Relaxed structures from a DFT study of atomic C adsorbed on Si-terminated TaSi2(10-12)

They can include metastable forms and reference structures, such as a clean host or a free molecule. Learned potentials proposed many of the starting structures, and made any amorphous part.

A slab (CSi60Ta27), relaxed in rev-vdW-DF2 with the first 45 atoms held:
88
Lattice="14.3049 0 0 -4.6427 10.6756 0 0 0 20" pbc="T T F"
Si 10.787 1.638 6
Si 6.519 2.264 6.038
Si -0.298 5.197 6
Si 9.74 5.822 6.038
Si 2.923 8.755 6
Si -1.344 9.381 6.038
Si 13.721 0.529 6.488
Si 2.636 4.087 6.488
Si 5.857 7.646 6.488
Ta 8.317 0.564 6.88
Si 4.068 1.101 6.86
Ta 11.538 4.123 6.88
Si 7.289 4.66 6.86
Ta 0.454 7.681 6.88
Si 10.509 8.218 6.86
Ta 0.257 3.004 7.31
Ta 3.478 6.563 7.31
Ta 6.698 10.121 7.31
Ta 1.67 0.107 7.74
Ta 4.891 3.665 7.74
Ta 8.112 7.224 7.74
Si 9.069 3.049 7.759
Si -2.015 6.607 7.759
Si 1.205 10.166 7.759
Si 12.182 1.921 8.132
Si 1.098 5.48 8.132
Si 4.319 9.038 8.132
Si 6.761 2.045 8.581
Si 2.493 2.671 8.62
Si 9.981 5.604 8.581
Si 5.714 6.229 8.62
Si -1.103 9.162 8.581
Si 8.935 9.788 8.62
Si 9.695 0.936 9.069
Si -1.389 4.494 9.069
Si 1.831 8.053 9.069
Si 0.042 1.508 9.442
Si 3.263 5.067 9.442
Si 6.483 8.625 9.442
Ta 4.291 0.971 9.461
Ta 7.512 4.53 9.461
Ta 10.733 8.088 9.461
Ta 10.536 3.411 9.891
Ta -0.548 6.97 9.891
Ta 2.672 10.528 9.891
Ta 11.935 0.504 10.314
Si 5.046 3.441 10.311
Ta 0.866 4.069 10.293
Si 8.254 6.994 10.303
Ta 4.084 7.627 10.297
Si -2.799 10.576 10.323
Si 8.183 2.326 10.7
Si 11.408 5.875 10.686
Si 0.333 9.423 10.686
Si 2.734 2.477 11.227
Si 12.784 3.054 11.164
Si 5.918 6.007 11.245
Si 1.683 6.623 11.156
Si 9.145 9.543 11.161
Si 4.916 10.191 11.172
Si 5.674 1.354 11.704
Si 8.866 4.901 11.713
Si -2.214 8.45 11.706
Ta 3.508 4.973 12.027
Ta 6.705 8.501 12.022
Ta 0.341 1.348 12.095
Si 10.403 1.925 12.193
Si -0.694 5.485 12.224
Si 2.54 9.042 12.211
Ta 6.547 3.785 12.383
Ta 9.752 7.3 12.364
Ta 3.311 0.255 12.462
Ta 7.919 0.911 12.847
Ta 11.143 4.456 12.817
Ta 0.041 8.048 12.841
Si 1.101 3.868 12.929
Si 4.336 7.414 12.936
Si 12.295 0.198 13.006
Si 4.215 2.687 13.228
Si 7.352 6.201 13.238
C 1.525 0.163 13.411
Si 9.839 9.611 13.529
Si 12.716 2.592 13.59
Si 8.876 3.306 13.617
Si 1.758 6.295 13.569
Si -2.227 6.869 13.623
Si 4.964 9.815 13.579
Si 1.033 10.429 13.643

A slab (CSi60Ta27), relaxed in rev-vdW-DF2 with the first 45 atoms held:
88
Lattice="14.3049 0 0 -4.6427 10.6756 0 0 0 20" pbc="T T F"
Si 10.787 1.638 6
Si 6.519 2.264 6.038
Si -0.298 5.197 6
Si 9.74 5.822 6.038
Si 2.923 8.755 6
Si -1.344 9.381 6.038
Si 13.721 0.529 6.488
Si 2.636 4.087 6.488
Si 5.857 7.646 6.488
Ta 8.317 0.564 6.88
Si 4.068 1.101 6.86
Ta 11.538 4.123 6.88
Si 7.289 4.66 6.86
Ta 0.454 7.681 6.88
Si 10.509 8.218 6.86
Ta 0.257 3.004 7.31
Ta 3.478 6.563 7.31
Ta 6.698 10.121 7.31
Ta 1.67 0.107 7.74
Ta 4.891 3.665 7.74
Ta 8.112 7.224 7.74
Si 9.069 3.049 7.759
Si -2.015 6.607 7.759
Si 1.205 10.166 7.759
Si 12.182 1.921 8.132
Si 1.098 5.48 8.132
Si 4.319 9.038 8.132
Si 6.761 2.045 8.581
Si 2.493 2.671 8.62
Si 9.981 5.604 8.581
Si 5.714 6.229 8.62
Si -1.103 9.162 8.581
Si 8.935 9.788 8.62
Si 9.695 0.936 9.069
Si -1.389 4.494 9.069
Si 1.831 8.053 9.069
Si 0.042 1.508 9.442
Si 3.263 5.067 9.442
Si 6.483 8.625 9.442
Ta 4.291 0.971 9.461
Ta 7.512 4.53 9.461
Ta 10.733 8.088 9.461
Ta 10.536 3.411 9.891
Ta -0.548 6.97 9.891
Ta 2.672 10.528 9.891
Ta 11.956 0.523 10.297
Si 5.055 3.44 10.323
Ta 0.861 4.073 10.303
Si 8.274 7.011 10.315
Ta 4.086 7.621 10.301
Si -2.814 10.559 10.313
Si 8.17 2.32 10.72
Si 11.394 5.891 10.7
Si 0.315 9.441 10.698
Si 12.775 3.084 11.168
Si 1.684 6.639 11.17
Si 9.172 9.591 11.235
Si 4.912 10.179 11.226
Si 2.692 2.445 11.254
Si 5.946 6.024 11.271
Si 5.673 1.359 11.749
Si 8.854 4.91 11.713
Si -2.236 8.483 11.726
Ta 6.763 8.546 11.936
Ta 0.277 1.408 12.035
Ta 3.484 4.947 11.994
Si 10.379 1.971 12.181
Si -0.705 5.489 12.199
Si 2.548 9.036 12.223
Ta 3.325 0.225 12.392
Ta 6.517 3.789 12.419
Ta 9.735 7.357 12.409
Ta 11.115 4.496 12.843
Ta 0.036 8.031 12.838
Si 12.13 0.346 12.939
Ta 7.963 0.878 12.855
Si 1.113 3.858 12.939
Si 4.152 7.301 12.98
Si 4.141 2.663 13.241
Si -3.744 9.776 13.265
Si 7.08 6.511 13.521
Si 12.801 2.716 13.583
Si 8.851 3.311 13.642
Si 1.729 6.24 13.587
Si -2.235 6.894 13.626
Si 1.018 10.407 13.632
C 5.698 7.916 13.81
Si 5.293 9.777 13.8
